Relaxed structures: KNbO3/Ba0.5Sr0.5Hf0.25Ti0.75O3 on KNbO3(001)

Each layer is strained to the substrate's lattice, and an alloy is one ordered cell. In a superlattice, the layers' middles were held while the interfaces relaxed.

Bulk Ba0.5Sr0.5Hf0.25Ti0.75O3, strained in its (001) plane, started from a⁻a⁻c⁻ tilts (Ba0.5Sr0.5Hf0.25Ti0.75O3), relaxed in r2SCAN:
{"group": "P2/m", "cell": {"a": 5.652, "b": 8.005, "c": 5.652, "beta": 90.0}, "sites": [["Ba", "2j", 0.5, 0.2547, 0], ["Hf", "1a", 0, 0, 0], ["O", "2i", 0, 0.2583, 0], ["O", "2l", 0.5, 0.2533, 0.5], ["O", "2m", 0.2536, 0, 0.2607], ["O", "2m", 0.2542, 0, 0.7398], ["O", "2n", 0.2461, 0.5, 0.7459], ["O", "2n", 0.2462, 0.5, 0.254], ["Sr", "2k", 0, 0.2575, 0.5], ["Ti", "1b", 0, 0.5, 0], ["Ti", "1g", 0.5, 0, 0.5], ["Ti", "1h", 0.5, 0.5, 0.5]]}

A superlattice of the two layers (5 Ba, 3 Hf, 13 K, 13 Nb, 72 O, 6 Sr and 8 Ti atoms), relaxed in r2SCAN:
120
Lattice="5.652 0 0 0 5.652 0 -0.0009 0.0002 47.9888" pbc="T T T"
O 1.43 1.459 0.112
O 4.213 1.454 0.108
O 1.433 4.197 0.111
O 4.217 4.195 0.109
O 0.017 0 2.088
Ba 2.798 0 2.087
O 2.854 2.826 2.076
Sr 5.592 2.826 2.11
Ti 5.545 0 4.012
O 4.301 1.421 4.031
O 1.428 1.454 4.033
Ti 2.708 2.826 4.036
O 1.426 4.197 4.033
O 4.3 4.232 4.031
O 0.019 0 5.952
Ba 2.803 0 5.988
O 2.855 2.826 6.002
Sr 5.597 2.826 5.974
Hf 0 0 8.005
O 1.429 1.478 8.004
O 4.211 1.466 8.005
Ti 2.826 2.826 8.005
O 1.441 4.186 8.005
O 4.223 4.174 8.006
Ba 2.826 0 10.044
O 2.825 2.826 10.032
O 0 0.001 10.073
Sr 0 2.826 10.066
Ti 0 0 12.008
O 1.391 1.435 12.008
O 4.261 1.437 12.008
Ti 2.826 2.826 12.008
O 1.39 4.215 12.008
O 4.26 4.217 12.007
O 5.651 0 13.943
Sr -0.001 2.826 13.95
Ba 2.825 0 13.971
O 2.826 2.826 13.983
Hf 5.644 0.002 16.026
O 1.435 1.477 16.012
O 4.214 1.472 16.014
Ti 2.815 2.827 15.988
O 1.441 4.184 16.014
O 4.219 4.177 16.015
O 0.017 0.002 18.092
Ba 2.794 0.002 18.085
O 2.856 2.824 18.052
Sr 5.58 2.832 18.071
Ti 5.524 0.013 20.046
O 4.326 1.43 20.026
O 1.422 1.469 20.027
Ti 2.686 2.831 19.975
O 1.426 4.183 20.025
O 4.321 4.23 20.02
K 2.795 0.025 21.936
Sr 5.595 2.875 21.88
O 2.863 2.816 22.029
O 0.015 5.625 22.029
Nb 5.642 0.09 23.992
O 1.41 1.393 23.967
O 4.262 1.398 23.967
Nb 2.813 2.915 23.956
O 1.39 4.179 23.959
O 4.269 4.186 23.969
O 0.007 0 25.991
O 2.829 2.832 26.002
K 5.651 2.818 26.004
K 2.826 5.642 25.991
O 1.414 1.448 27.999
O 4.241 1.447 27.998
Nb 2.826 2.706 27.984
O 1.414 4.277 28.001
O 4.242 4.277 27.999
Nb 0.001 5.533 28.005
O 0 0.012 30.003
K 0 2.799 30.011
O 2.827 2.838 30.007
K 2.826 5.626 30.011
Nb -0.001 0 32.004
O 1.412 1.413 32.004
O 4.238 1.413 32.004
Nb 2.825 2.826 32.004
O 1.412 4.239 32.004
O 4.238 4.239 32.004
K 2.824 0 34.002
O 5.651 0 34.002
K 0 2.826 34.002
O 2.826 2.826 34.002
Nb -0.001 0 36
O 1.412 1.413 36.001
O 4.238 1.413 36
Nb 2.825 2.826 36
O 1.412 4.239 36.001
O 4.238 4.239 36
O 0 0.001 37.998
K 2.826 0.001 37.998
O 2.825 2.827 37.998
K 5.65 2.827 37.998
Nb 0.114 0 39.998
O 1.376 1.418 39.989
O 4.197 1.414 39.99
Nb 2.937 2.826 39.973
O 1.376 4.235 39.989
O 4.197 4.239 39.99
K 2.822 0.001 41.977
O 5.651 0 41.97
O 2.821 2.827 41.988
K 5.644 2.827 41.977
Nb 2.703 2.827 43.944
Nb 5.524 0.001 43.989
O 1.445 1.417 43.973
O 4.262 1.418 43.974
O 1.445 4.236 43.973
O 4.262 4.235 43.974
O 0.022 0 45.921
K 2.788 0 45.971
O 2.831 2.826 46
K 5.616 2.826 45.977
Hf 5.639 0 47.977
Nb 2.812 2.827 47.952
